Relaxed structures: V4AuAlC2

In V4AuAlC2, every Au atom was replaced by Zn or Ag. Each began in the structure of V4AuAlC2, and the atoms and the lattice relaxed within its symmetry.

V4AuAlC2 (P-6m2), relaxed in optB86b-vdW (VASP):
{"group": "P-6m2", "cell": {"a": 2.922, "c": 13.135}, "sites": [["Al", "1b", 0, 0, 0.5], ["Au", "1e", "2/3", "1/3", 0], ["C", "2h", "1/3", "2/3", 0.2521], ["V", "2g", 0, 0, 0.17], ["V", "2i", "2/3", "1/3", 0.3364]]}

V4ZnAlC2 (P-6m2), relaxed in optB86b-vdW (VASP):
{"group": "P-6m2", "cell": {"a": 2.91, "c": 12.991}, "sites": [["Al", "1b", 0, 0, 0.5], ["C", "2h", "1/3", "2/3", 0.2481], ["V", "2g", 0, 0, 0.1651], ["V", "2i", "2/3", "1/3", 0.3342], ["Zn", "1e", "2/3", "1/3", 0]]}

V4AgAlC2 (P-6m2), relaxed in PBEsol (our DFT code):
{"group": "P-6m2", "cell": {"a": 2.889, "c": 13.227}, "sites": [["Ag", "1e", "2/3", "1/3", 0], ["Al", "1b", 0, 0, 0.5], ["C", "2h", "1/3", "2/3", 0.2537], ["V", "2g", 0, 0, 0.173], ["V", "2i", "2/3", "1/3", 0.3372]]}

V4AgAlC2 (P-6m2), relaxed in optB86b-vdW (VASP):
{"group": "P-6m2", "cell": {"a": 2.91, "c": 13.289}, "sites": [["Ag", "1e", "2/3", "1/3", 0], ["Al", "1b", 0, 0, 0.5], ["C", "2h", "1/3", "2/3", 0.2539], ["V", "2g", 0, 0, 0.173], ["V", "2i", "2/3", "1/3", 0.338]]}

V4ZnAlC2 (P-6m2), held on the lattice of V4AuAlC2, relaxed in r2SCAN (our DFT code):
{"group": "P-6m2", "cell": {"a": 2.916, "c": 13.16}, "sites": [["Al", "1b", 0, 0, 0.5], ["C", "2h", "1/3", "2/3", 0.2483], ["V", "2g", 0, 0, 0.1664], ["V", "2i", "2/3", "1/3", 0.3335], ["Zn", "1e", "2/3", "1/3", 0]]}

V4ZnAlC2 (P-6m2), held on the lattice of V4AuAlC2, relaxed in PBEsol (our DFT code):
{"group": "P-6m2", "cell": {"a": 2.899, "c": 13.085}, "sites": [["Al", "1b", 0, 0, 0.5], ["C", "2h", "1/3", "2/3", 0.2482], ["V", "2g", 0, 0, 0.1662], ["V", "2i", "2/3", "1/3", 0.3329], ["Zn", "1e", "2/3", "1/3", 0]]}

V4ZnAlC2 (P-6m2), held on the lattice of V4AuAlC2, relaxed in optB86b-vdW (VASP):
{"group": "P-6m2", "cell": {"a": 2.922, "c": 13.135}, "sites": [["Al", "1b", 0, 0, 0.5], ["C", "2h", "1/3", "2/3", 0.2484], ["V", "2g", 0, 0, 0.1662], ["V", "2i", "2/3", "1/3", 0.3337], ["Zn", "1e", "2/3", "1/3", 0]]}
